Relaxed surfaces of NaGdO2 (I41/amd)

Miller indices refer to the conventional cell with roughly a = 4.7 Å, c = 10.5 Å. A slab's termination, or an adsorbate's site, needn't be the most stable one. Unless it was free, the lattice is the bulk crystal's, which may come from another functional.

A (001) slab (4 Gd, 4 Na and 8 O atoms), relaxed in r2SCAN:
16
Lattice="4.652 0 0 0 4.652 0 0 0 23.8213" pbc="T T F"
O 0 3.489 7.835
Na 0 1.163 7.939
Gd 2.326 3.489 8.008
O 2.326 1.163 8.277
O 2.326 3.489 10.208
Na 0 3.489 10.382
Gd 2.326 1.163 10.599
O 0 1.163 10.91
O 2.326 1.163 12.909
Gd 0 1.163 13.221
Na 2.326 3.489 13.439
O 0 3.489 13.613
O 0 1.163 15.544
Gd 0 3.489 15.813
Na 2.326 1.163 15.882
O 2.326 3.489 15.986

A (001) slab with CO added as an adsorbate (1 C, 8 Gd, 8 Na and 17 O atoms), relaxed in r2SCAN with the first 16 atoms held:
34
Lattice="4.652 4.652 0 -4.652 4.652 0 0 0 23.8213" pbc="T T F"
O 0 3.489 6.585
O 0 8.141 6.585
Na 0 1.163 6.689
Na 0 5.815 6.689
Gd -2.326 3.489 6.758
Gd 2.326 3.489 6.758
O -2.326 5.815 7.027
O 2.326 5.815 7.027
O -2.326 3.489 8.958
O 2.326 3.489 8.958
Na 0 3.489 9.132
Na 0 8.141 9.132
Gd -2.326 5.815 9.349
Gd 2.326 5.815 9.349
O 0 1.163 9.66
O 0 5.815 9.66
O -2.326 5.812 11.661
O 2.326 5.817 11.662
Gd 0.001 1.164 11.98
Gd 0.001 5.812 11.98
Na -2.327 3.489 12.081
Na 2.329 3.488 12.071
O 0.015 3.488 12.363
O -0.012 8.141 12.358
O 0.002 1.164 14.292
O -0.001 5.81 14.291
O -2.337 3.479 14.443
Gd 0.145 3.487 14.615
Na -2.32 5.83 14.594
Na 2.331 5.792 14.59
Gd -0.12 8.139 14.606
O 2.331 3.486 14.682
C -2.523 3.486 15.813
O -1.458 3.503 16.471

A (001) slab with CO added as an adsorbate (1 C, 8 Gd, 8 Na and 17 O atoms), relaxed in r2SCAN with the first 16 atoms held:
34
Lattice="4.652 4.652 0 -4.652 4.652 0 0 0 23.8213" pbc="T T F"
O 0 3.489 6.585
O 0 8.141 6.585
Na 0 1.163 6.689
Na 0 5.815 6.689
Gd -2.326 3.489 6.758
Gd 2.326 3.489 6.758
O -2.326 5.815 7.027
O 2.326 5.815 7.027
O -2.326 3.489 8.958
O 2.326 3.489 8.958
Na 0 3.489 9.132
Na 0 8.141 9.132
Gd -2.326 5.815 9.349
Gd 2.326 5.815 9.349
O 0 1.163 9.66
O 0 5.815 9.66
O -2.327 5.816 11.661
O 2.326 5.816 11.662
Gd 0 1.153 11.968
Gd -0.002 5.824 11.966
Na -2.327 3.49 12.187
Na 2.325 3.489 12.187
O -0.002 8.144 12.349
O -0.001 3.489 12.36
O -0.002 1.166 14.299
O -0.003 5.814 14.289
Gd -0.003 3.499 14.556
Na -2.328 5.815 14.593
Na 2.323 5.814 14.578
Gd 0 8.13 14.583
O -2.324 3.489 14.712
O 2.321 3.489 14.717
C -0.104 0.285 16.961
O -0.186 1.16 17.672
